Relaxed point defects in Cd2GaCuTe4 (I-4)

Each is one defect in a periodic cell, named by the atoms that it adds and removes. Nearby atoms may have rearranged, and its site needn't be the most stable one. Unless it was free, the lattice is the bulk crystal's, which may come from another functional.

Cd in place of one Ga atom (Cd13Cu6Ga5Te24, charge -1), relaxed in r2SCAN+rVV10:
48
Lattice="3.1425 -9.4274 -6.178 3.1425 9.4274 -6.178 9.4274 -3.1425 6.178" pbc="T T T"
Cd 6.266 -0.005 -12.315
Cd 6.305 -3.166 -9.296
Cd 6.243 3.158 -9.282
Te 7.959 -1.452 -7.893
Te 4.591 1.444 -7.868
Te 4.688 -4.903 -7.766
Ga 6.279 -6.289 -6.182
Cd 3.135 -3.148 -6.16
Cd 9.384 -3.134 -6.214
Cd 6.286 -0.01 -6.184
Ga 12.539 -0.006 -6.192
Cd 3.162 3.129 -6.199
Ga 6.297 6.259 -6.178
Cd 9.441 3.118 -6.117
Te 4.903 -7.868 -4.59
Te 7.653 -4.69 -4.596
Te 13.924 -4.691 -4.565
Te 11.128 -1.582 -4.639
Te 4.923 4.661 -4.608
Te 4.821 -1.695 -4.497
Te 7.735 1.668 -4.482
Cu 6.337 -9.438 -3.157
Cd 9.419 -6.276 -3.088
Cu 12.496 -3.119 -3.14
Cd 3.127 -0.027 -3.074
Cd 9.455 0.036 -3.064
Cu 6.269 -3.192 -3.038
Cu 6.304 3.186 -3.033
Te 11.023 -10.806 -1.571
Te 7.82 -8.046 -1.6
Te 4.736 -4.582 -1.551
Te 11.025 -4.521 -1.588
Te 7.861 -1.782 -1.605
Te 4.731 1.772 -1.59
Te 1.531 -1.766 -1.536
Te 11.042 1.784 -1.546
Te 7.855 4.549 -1.543
Cd 6.318 -0.001 -0.054
Ga 9.453 -3.129 0
Ga 9.437 3.15 0.01
Te 4.575 -1.554 1.529
Te 10.764 -7.824 1.557
Te 8.073 -4.712 1.583
Te 10.816 -1.535 1.594
Te 8.039 1.552 1.575
Cu 9.43 -6.271 3.1
Cd 6.292 -3.142 3.09
Cu 9.42 0.006 3.091

Ga in place of one Te atom (Cd12Cu6Ga7Te23, charge +3), loosely relaxed in r2SCAN+rVV10:
48
Lattice="3.1425 -9.4274 -6.178 3.1425 9.4274 -6.178 9.4274 -3.1425 6.178" pbc="T T T"
Cd 6.223 -3.248 -9.313
Cu 9.62 -0.273 -8.954
Cd 5.919 3.416 -8.949
Te 7.75 -1.408 -7.791
Te 4.633 1.315 -7.789
Te 4.649 -4.986 -7.719
Ga 6.508 -6.125 -6.332
Cd 3.189 -3.098 -6.191
Cd 9.455 -3.092 -6.248
Ga 6.261 0.036 -6.16
Ga 6.214 6.276 -6.175
Ga 12.56 -0.038 -6.148
Cd 9.352 3.188 -6.094
Te 7.678 -4.623 -4.578
Te 4.903 -1.569 -4.6
Te 11.146 -1.573 -4.6
Te 7.649 1.577 -4.578
Te 4.873 4.648 -4.626
Ga 6.007 -8.095 -4.461
Te 13.846 -4.75 -4.514
Cd 3.131 0.066 -3.18
Cd 9.475 -6.231 -3.103
Cu 6.258 -3.111 -3.113
Cu 12.472 -3.14 -3.112
Cd 9.426 0.027 -3.053
Cu 6.325 3.177 -3.132
Te 11.031 -10.763 -1.575
Te 7.811 -7.951 -1.557
Te 4.742 -4.481 -1.581
Te 11.013 -4.516 -1.556
Te 7.847 -1.8 -1.623
Te 1.593 -1.721 -1.621
Te 4.801 1.748 -1.634
Te 11.024 1.796 -1.591
Te 7.826 4.536 -1.593
Cd 12.209 5.949 -0.255
Cd 6.402 -0.01 -0.071
Ga 9.399 -3.158 0
Cd 12.512 -0.027 -0.04
Ga 9.392 3.107 -0.011
Te 10.775 -7.761 1.508
Te 4.504 -1.475 1.503
Te 7.998 -4.699 1.6
Te 10.765 -1.537 1.55
Te 8.02 1.542 1.593
Cu 9.42 -0.006 3.045
Cu 9.416 -6.238 3.082
Cd 6.262 -3.091 3.107

Ga in place of one Cu atom (Cd12Cu5Ga7Te24, charge +2), relaxed in r2SCAN+rVV10:
48
Lattice="3.1425 -9.4274 -6.178 3.1425 9.4274 -6.178 9.4274 -3.1425 6.178" pbc="T T T"
Cd 6.217 -3.092 -9.189
Te 4.657 -4.911 -7.771
Te 7.866 -1.332 -7.766
Te 4.683 1.388 -7.811
Ga 6.248 -6.197 -6.152
Ga 6.183 -0.032 -6.217
Ga 12.563 0.003 -6.179
Cd 9.347 -3.08 -6.136
Te 4.922 -7.872 -4.634
Te 7.676 -4.689 -4.571
Te 13.937 -4.685 -4.617
Te 4.904 -1.63 -4.599
Te 11.181 -1.594 -4.61
Te 7.709 1.562 -4.639
Te 4.857 4.727 -4.622
Cd 3.102 -0.057 -3.167
Cu 6.27 -9.393 -3.095
Cd 3.15 -6.282 -3.141
Cu 6.296 -3.143 -3.084
Cu 12.555 -3.145 -3.111
Ga 6.293 3.139 -3.076
Cd 9.426 -6.282 -3.046
Cd 9.483 -0.036 -3.012
Te 11.007 -10.817 -1.565
Te 7.821 -8.058 -1.581
Te 4.749 -4.54 -1.613
Te 11.035 -4.514 -1.586
Te 1.565 -1.78 -1.562
Te 7.843 -1.787 -1.583
Te 11.063 1.767 -1.573
Te 4.701 1.705 -1.541
Te 7.875 4.578 -1.534
Cd 12.534 -6.296 0
Cd 6.357 -6.219 -0.041
Ga 9.447 -3.16 -0.004
Ga 3.231 -3.12 -0.041
Cd 6.365 -0.057 0.043
Cd 12.53 -0.092 -0.024
Cd 0.007 -0.001 -0.012
Ga 9.467 3.055 0.046
Te 10.788 -7.836 1.585
Te 8.078 -4.739 1.599
Te 4.503 -1.516 1.59
Te 10.777 -1.549 1.602
Te 8.034 1.545 1.618
Cd 6.328 -3.087 3.004
Cu 9.456 -6.28 3.098
Cu 9.398 -0.019 3.105

Ga in place of one Cd atom (Cd11Cu6Ga7Te24, charge +1), relaxed in r2SCAN+rVV10:
48
Lattice="3.1425 -9.4274 -6.178 3.1425 9.4274 -6.178 9.4274 -3.1425 6.178" pbc="T T T"
Cd 6.279 -3.135 -9.27
Te 4.683 -4.906 -7.77
Te 7.896 -1.381 -7.768
Te 4.778 1.464 -7.842
Ga 6.279 -6.235 -6.164
Cd 9.441 -3.155 -6.187
Cd 3.175 -3.147 -6.166
Cd 15.684 -3.139 -6.152
Ga 12.592 -0.052 -6.178
Ga 6.337 0.014 -6.193
Cd 9.427 3.108 -6.196
Ga 6.235 6.277 -6.19
Te 7.675 -4.679 -4.581
Te 13.935 -4.694 -4.588
Te 4.908 -1.551 -4.616
Te 11.179 -1.592 -4.587
Te 7.649 1.616 -4.582
Te 4.891 4.681 -4.594
Te 4.829 -7.792 -4.511
Cu 6.277 -9.395 -3.086
Ga 3.144 -6.282 -3.09
Cd 9.472 -6.263 -3.093
Cu 6.238 -3.16 -3.112
Cu 12.596 -3.103 -3.086
Cd 3.134 0.018 -3.095
Cd 9.386 -0.02 -3.08
Cu 6.252 3.137 -3.063
Cu 12.597 3.116 -3.083
Te 4.653 -4.598 -1.665
Te 11.044 -10.817 -1.606
Te 7.886 -8.048 -1.582
Te 11.071 -4.507 -1.568
Te 7.789 -1.806 -1.581
Te 1.529 -1.737 -1.579
Te 11.005 1.754 -1.603
Te 7.834 4.513 -1.595
Te 4.702 1.761 -1.545
Ga 9.426 -3.158 -0.012
Cd 6.286 -0.005 0.007
Cd 12.565 0.02 -0.022
Ga 9.426 3.138 -0.011
Te 8.06 -4.776 1.56
Te 4.492 -1.55 1.567
Te 10.815 -1.549 1.55
Te 8.054 1.546 1.573
Te 10.895 -7.914 1.66
Cd 6.287 -3.154 3.07
Cu 9.444 -0.004 3.063

Cd in place of one Cu atom (Cd25Cu11Ga12Te48, charge +1), relaxed in r2SCAN+rVV10:
96
Lattice="-9.4274 -9.4274 -6.178 9.4274 -9.4274 -6.178 6.2849 -6.2849 12.3561" pbc="T T T"
Te 1.772 -17.307 -10.778
Cd 0.011 -15.712 -9.287
Te 1.597 -20.262 -7.793
Te -4.706 -13.942 -7.782
Te 1.597 -13.943 -7.784
Cd 3.215 -15.662 -6.254
Ga 6.294 -12.566 -6.189
Ga 0.041 -12.508 -6.236
Cd -9.419 -9.433 -6.176
Cd -3.146 -9.431 -6.171
Te 1.516 -17.383 -4.73
Te -1.504 -14.046 -4.727
Te 4.925 -20.461 -4.602
Te 4.922 -14.167 -4.599
Te -4.924 -10.972 -4.601
Te 1.37 -10.965 -4.588
Te 7.662 -10.979 -4.601
Te -1.375 -7.883 -4.604
Te 4.912 -7.883 -4.588
Cd 0.009 -15.715 -3.076
Cu 6.29 -15.715 -3.088
Cd 9.419 -12.586 -3.11
Cd 3.199 -12.515 -3.145
Cu -6.288 -9.427 -3.092
Cu -0.009 -9.422 -3.088
Cu 6.29 -9.433 -3.097
Cd -3.129 -6.281 -3.102
Cd 3.134 -6.301 -3.087
Cd 3.197 -18.906 -3.028
Cd -3.197 -12.526 -3.032
Te 4.744 -23.375 -1.575
Te 4.746 -17.085 -1.577
Te 7.835 -14.337 -1.588
Te -1.545 -10.803 -1.58
Te 4.754 -10.793 -1.57
Te -4.719 -8.058 -1.607
Te 1.54 -8.057 -1.581
Te 7.839 -8.048 -1.604
Te -1.547 -4.526 -1.582
Te 1.674 -14.194 -1.438
Ga 9.397 -9.491 -0.066
Cd 6.22 -6.338 -0.068
Cd 6.297 -18.865 0.015
Ga 9.429 -15.708 0
Cd 6.285 -12.588 -0.008
Cd 12.558 -12.565 0.014
Ga -3.141 -9.42 0.003
Ga 3.132 -9.428 -0.003
Cd -0.003 -6.292 0
Ga 3.14 -3.149 0
Ga 3.206 -15.749 0.069
Cd -0.052 -12.503 0.084
Te 4.514 -20.403 1.586
Te 1.765 -17.305 1.604
Te 8.061 -17.303 1.582
Te -1.77 -14.123 1.609
Te 4.536 -14.108 1.614
Te 10.802 -14.117 1.587
Te 1.773 -11.003 1.612
Te 8.061 -11.028 1.585
Te -1.766 -7.835 1.585
Te 4.499 -7.822 1.587
Te 1.766 -4.744 1.573
Cd 6.226 -9.481 3.026
Cu 3.148 -18.856 3.094
Cu 9.44 -18.852 3.079
Cd -0.002 -15.712 3.114
Cd 6.313 -15.706 3.088
Cd 12.558 -15.697 3.109
Cu -3.141 -12.564 3.105
Cu 3.135 -12.571 3.105
Cu 9.429 -12.574 3.094
Cd -0.007 -9.413 3.107
Cu 3.127 -6.277 3.098
Te 4.693 -17.454 4.572
Te 10.972 -17.48 4.597
Te 1.594 -13.953 4.603
Te 7.888 -13.948 4.6
Te -1.587 -11.191 4.6
Te 4.682 -11.204 4.609
Te 10.977 -11.202 4.601
Te 1.594 -7.66 4.606
Te 4.681 -4.912 4.602
Te 7.755 -7.8 4.733
Cd 9.437 -15.712 6.174
Ga 0.007 -12.571 6.181
Ga 6.292 -12.578 6.178
Ga 12.58 -12.583 6.187
Cd 3.14 -9.428 6.18
Ga 6.22 -6.254 6.248
Cd 9.473 -9.502 6.256
Te 1.382 -10.98 7.76
Te 7.644 -10.993 7.788
Te 4.882 -7.884 7.797
Cu 6.281 -9.425 9.281
Te 7.836 -8.054 10.777

One Cu vacancy (Cd24Cu11Ga12Te48, charge -1), relaxed in r2SCAN+rVV10:
95
Lattice="-9.4274 -9.4274 -6.178 9.4274 -9.4274 -6.178 6.2849 -6.2849 12.3561" pbc="T T T"
Te 1.76 -17.305 -10.769
Cd -0.011 -15.711 -9.246
Te 1.594 -20.249 -7.764
Te -4.673 -13.96 -7.75
Te 1.583 -13.943 -7.741
Ga -6.272 -12.571 -6.184
Ga -0.06 -12.585 -6.156
Ga 6.268 -12.578 -6.162
Cd -3.142 -9.428 -6.178
Cd 3.138 -9.433 -6.157
Cd 9.421 -9.431 -6.176
Ga 0.058 -18.838 -6.146
Cd 3.07 -15.767 -6.113
Cd -3.07 -15.663 -6.117
Te 4.903 -20.447 -4.586
Te 4.886 -14.162 -4.59
Te -4.9 -10.983 -4.587
Te 1.373 -10.978 -4.603
Te 7.657 -10.979 -4.589
Te -1.379 -7.874 -4.587
Te 4.915 -7.875 -4.597
Te 1.261 -17.208 -4.517
Te -1.254 -14.222 -4.522
Cd 3.107 -18.805 -3.153
Cd -3.096 -12.625 -3.151
Cu 6.269 -15.712 -3.087
Cd 9.43 -12.576 -3.093
Cu -6.283 -9.429 -3.084
Cu -0.003 -9.433 -3.083
Cu 6.288 -9.42 -3.077
Cd -3.153 -6.283 -3.079
Cd 3.149 -6.279 -3.087
Cd 3.083 -12.61 -3.028
Te 1.494 -14.451 -1.658
Te 4.731 -23.374 -1.584
Te 4.734 -17.099 -1.571
Te -1.487 -16.977 -1.649
Te 7.829 -14.335 -1.585
Te -1.551 -10.823 -1.581
Te 4.726 -10.815 -1.598
Te 1.555 -8.051 -1.583
Te 7.843 -8.061 -1.563
Te -4.747 -8.039 -1.569
Te -1.552 -4.52 -1.571
Cd -0.05 -18.794 -0.058
Cd 0.055 -12.644 -0.064
Ga 3.135 -21.981 -0.008
Cd 6.276 -18.856 -0.005
Ga 3.125 -15.661 -0.029
Ga 9.43 -15.716 -0.003
Cd 6.29 -12.557 0.005
Ga -3.142 -9.443 -0.009
Ga 3.159 -9.431 0.003
Cd 0.003 -6.294 0.002
Te 4.518 -20.402 1.588
Te 1.771 -17.297 1.561
Te 8.046 -17.308 1.581
Te -1.772 -14.126 1.565
Te 4.525 -14.11 1.585
Te 10.801 -14.118 1.585
Te 1.757 -11.03 1.563
Te 8.052 -11.022 1.575
Te -1.774 -7.834 1.58
Te 4.54 -7.843 1.579
Te 1.777 -4.743 1.579
Cu 9.414 -18.856 3.1
Cu 3.131 -18.844 3.082
Cd 0.003 -15.71 3.068
Cd 6.286 -15.7 3.084
Cd 12.562 -15.716 3.094
Cu -3.137 -12.579 3.083
Cu 3.142 -12.559 3.089
Cu 9.428 -12.562 3.096
Cd 0.001 -9.434 3.073
Cd 6.35 -9.377 3.147
Cu 3.158 -6.296 3.086
Te 4.69 -17.459 4.577
Te 10.97 -17.474 4.601
Te 7.885 -13.95 4.605
Te 1.594 -13.944 4.595
Te -1.596 -11.189 4.592
Te 4.706 -11.18 4.583
Te 10.98 -11.171 4.59
Te 1.596 -7.671 4.589
Te 4.698 -4.91 4.601
Ga -0.004 -12.569 6.177
Ga 6.286 -12.563 6.181
Cd 3.145 -9.438 6.178
Ga 6.308 -6.34 6.154
Cd 3.156 -3.159 6.173
Te 1.37 -10.972 7.763
Te 7.675 -10.964 7.756
Te 4.896 -7.88 7.769
Cu 6.282 -9.428 9.272
Te 7.837 -8.046 10.771

Cu in place of one Cd atom (Cd23Cu13Ga12Te48, charge -1), relaxed in r2SCAN+rVV10:
96
Lattice="-9.4274 -9.4274 -6.178 9.4274 -9.4274 -6.178 6.2849 -6.2849 12.3561" pbc="T T T"
Cd 0.048 -18.8 -12.28
Te 1.639 -17.175 -10.636
Cu -0.004 -15.713 -9.27
Te -1.462 -17.355 -7.896
Te 1.462 -14.074 -7.903
Te 1.597 -20.232 -7.764
Te -4.681 -13.944 -7.761
Cd 3.081 -15.667 -6.256
Ga -0.03 -18.798 -6.24
Cd -3.081 -15.763 -6.249
Ga -6.276 -12.57 -6.183
Ga 0.04 -12.627 -6.244
Ga 6.274 -12.563 -6.172
Cd -3.143 -9.438 -6.186
Cd 3.155 -9.427 -6.169
Te 4.904 -20.45 -4.603
Te 1.386 -17.26 -4.61
Te -1.383 -14.159 -4.611
Te 4.885 -14.179 -4.617
Te -4.935 -10.952 -4.591
Te 1.376 -11.002 -4.626
Te 7.648 -10.968 -4.594
Te -1.374 -7.878 -4.595
Te 4.913 -7.883 -4.6
Cd 3.135 -18.842 -3.097
Cu 0.002 -15.711 -3.103
Cu 6.265 -15.714 -3.089
Cd -3.15 -12.569 -3.118
Cd 3.157 -12.557 -3.096
Cd 9.424 -12.558 -3.096
Cu -6.334 -9.379 -3.12
Cu 0.009 -9.446 -3.106
Cu 6.333 -9.374 -3.058
Cd -3.151 -6.28 -3.091
Cd 3.155 -6.285 -3.091
Te 4.735 -23.388 -1.569
Te -1.544 -17.088 -1.585
Te 4.75 -17.115 -1.56
Te 1.555 -14.332 -1.592
Te 7.828 -14.329 -1.593
Te -1.551 -10.813 -1.593
Te 4.766 -10.788 -1.594
Te -4.747 -8.053 -1.592
Te 1.549 -8.058 -1.592
Te -1.552 -4.521 -1.576
Cd 0.009 -18.858 -0.001
Ga -3.14 -15.71 0
Ga 3.145 -15.724 -0.002
Ga 9.421 -15.716 0
Cd -0.002 -12.578 -0.003
Cd 6.288 -12.566 0.007
Cd 12.557 -12.565 -0.011
Ga -3.149 -9.424 -0.012
Ga 3.155 -9.433 -0.006
Cd -0.001 -6.294 -0.001
Ga 3.203 -21.965 0.057
Cd 6.238 -18.92 0.078
Te 1.788 -17.329 1.594
Te 8.057 -17.313 1.584
Te -1.769 -14.116 1.593
Te 4.508 -14.114 1.59
Te 10.802 -14.119 1.584
Te 1.757 -11.014 1.584
Te 8.068 -10.998 1.562
Te -1.77 -7.836 1.585
Te 4.537 -7.825 1.559
Te 1.765 -4.739 1.58
Te 4.637 -20.538 1.722
Cu 3.19 -18.901 3.066
Cu 9.375 -18.902 3.117
Cd 0.011 -15.721 3.09
Cd 6.287 -15.714 3.092
Cd 12.559 -15.71 3.119
Cu -3.153 -12.565 3.103
Cu 3.124 -12.565 3.105
Cu 9.439 -12.549 3.093
Cd -0.02 -9.436 3.107
Cd 6.287 -9.427 3.079
Cu 3.15 -6.293 3.082
Te 4.689 -17.476 4.597
Te 10.948 -17.497 4.589
Te 1.572 -13.943 4.622
Te 7.888 -13.94 4.593
Te -1.6 -11.19 4.613
Te 4.689 -11.183 4.599
Te 11.006 -11.192 4.616
Te 1.595 -7.666 4.594
Te 4.692 -4.905 4.592
Ga -0.057 -12.608 6.24
Ga 6.291 -12.566 6.179
Cd 3.131 -9.432 6.195
Te 1.368 -10.969 7.759
Te 7.658 -10.965 7.773
Te 4.901 -7.869 7.766
Cu 6.281 -9.41 9.285
Te 7.825 -8.028 10.799
